Relaxed structures: Hg0.6875Cd0.3125Te/Zn0.1875Cd0.625Mg0.1875Se0.125Te0.875 on CdTe(001)

Each layer is strained to the substrate's lattice, and an alloy is one quasirandom cell.

Bulk Zn0.1875Cd0.625Mg0.1875Se0.125Te0.875, strained in its (001) plane (10 Cd, 3 Mg, 2 Se, 14 Te and 3 Zn atoms), relaxed in r2SCAN+rVV10:
32
Lattice="9.232 0 0 0 9.232 0 0 0 12.3202" pbc="T T T"
Mg 4.674 9.228 0.741
Cd 9.143 9.21 0.721
Cd 4.682 4.622 0.771
Cd 9.168 4.631 0.75
Te 2.303 0.018 2.26
Te 2.296 4.596 2.294
Te 6.901 9.179 2.432
Te 6.939 4.683 2.466
Cd 2.309 6.923 3.893
Zn 6.929 6.94 3.859
Cd 2.213 2.308 3.961
Mg 7.052 2.308 3.961
Te 4.67 2.307 5.413
Se 9.174 2.33 5.422
Te 4.749 6.926 5.379
Te 9.103 6.908 5.369
Mg 4.696 0.001 6.939
Cd 9.141 0.076 6.889
Cd 9.062 4.546 6.967
Cd 4.785 4.62 7.03
Te 2.315 0.009 8.367
Te 2.293 4.599 8.382
Te 6.912 0.013 8.614
Se 6.939 4.596 8.639
Zn 6.912 2.403 9.942
Zn 6.936 6.819 9.918
Cd 2.314 2.304 10.006
Cd 2.318 6.92 9.96
Te 9.101 2.322 11.447
Te 4.745 6.926 11.445
Te 9.121 6.903 11.411
Te 4.745 2.304 11.477

A superlattice of the two layers (21 Cd, 18 Hg, 5 Mg, 3 Se, 45 Te and 4 Zn atoms), relaxed in r2SCAN:
96
Lattice="9.232 0 0 0 9.232 0 0 0 38.1271" pbc="T T T"
Hg 9.223 0.021 0.795
Hg 4.619 4.618 0.811
Hg 9.225 4.592 0.773
Cd 4.622 9.231 0.834
Te 2.294 0.007 2.423
Te 2.292 4.61 2.412
Te 6.935 4.6 2.443
Te 6.931 0.018 2.456
Hg 2.302 2.312 4.073
Hg 6.925 2.313 4.094
Hg 2.29 6.921 4.058
Hg 6.935 6.921 4.062
Te 0.004 2.309 5.721
Te 4.607 2.31 5.716
Te 4.61 6.919 5.688
Te 9.231 6.923 5.713
Cd 4.612 4.621 7.34
Hg 0.001 9.23 7.349
Hg 4.612 9.224 7.342
Hg 0.002 4.617 7.35
Te 2.314 4.622 8.982
Te 6.914 4.618 8.98
Te 2.308 9.224 8.987
Te 6.921 9.229 8.986
Hg 2.308 2.308 10.615
Cd 6.923 2.311 10.609
Cd 2.307 6.919 10.622
Cd 6.922 6.92 10.618
Te 4.621 2.305 12.245
Te 9.228 2.311 12.245
Te -0.001 6.92 12.245
Te 4.614 6.927 12.245
Cd 4.611 0 13.876
Hg 9.23 0 13.883
Hg 4.615 4.613 13.886
Hg 9.231 4.615 13.895
Te 2.313 0.006 15.512
Te 6.914 0.001 15.502
Te 2.313 4.609 15.526
Te 6.917 4.614 15.521
Hg 2.328 6.927 17.144
Hg 6.902 6.93 17.146
Hg 2.317 2.303 17.168
Hg 6.915 2.301 17.15
Te -0.001 6.924 18.747
Te 4.629 2.276 18.82
Te 9.219 2.307 18.784
Te 4.615 6.952 18.822
Mg 4.635 0 20.427
Cd 4.654 4.611 20.415
Cd 9.196 4.634 20.388
Cd 9.198 9.213 20.394
Te 2.315 0.023 21.983
Te 2.295 4.594 21.979
Te 6.91 9.182 22.046
Te 6.94 4.68 22.074
Zn 6.934 6.941 23.487
Cd 2.219 2.316 23.643
Mg 7.058 2.306 23.582
Cd 2.315 6.917 23.566
Te 4.766 6.93 25.027
Te 9.095 6.905 25.013
Te 4.696 2.304 25.061
Se 9.158 2.331 25.066
Cd 9.132 0.075 26.528
Mg 4.696 0 26.584
Cd 9.056 4.546 26.608
Cd 4.79 4.621 26.669
Te 2.315 0.011 28.002
Te 2.293 4.602 28.019
Te 6.906 0.012 28.254
Se 6.936 4.599 28.28
Cd 2.317 2.306 29.644
Zn 6.91 2.405 29.573
Zn 6.932 6.82 29.557
Cd 2.317 6.922 29.601
Te 9.114 6.904 31.049
Te 4.751 2.302 31.116
Te 9.095 2.328 31.079
Te 4.747 6.925 31.087
Cd 4.691 4.619 32.733
Cd 9.156 4.632 32.708
Mg 4.697 9.225 32.689
Cd 9.128 9.215 32.667
Te 2.312 0.029 34.15
Te 2.294 4.592 34.232
Te 6.9 9.19 34.409
Te 6.94 4.672 34.455
Cd 2.317 6.949 35.776
Zn 6.923 6.945 35.827
Cd 2.19 2.287 35.878
Mg 7.08 2.301 35.966
Te 4.63 2.293 37.337
Te 4.707 6.939 37.312
Te 9.146 6.937 37.288
Se 9.221 2.299 37.389
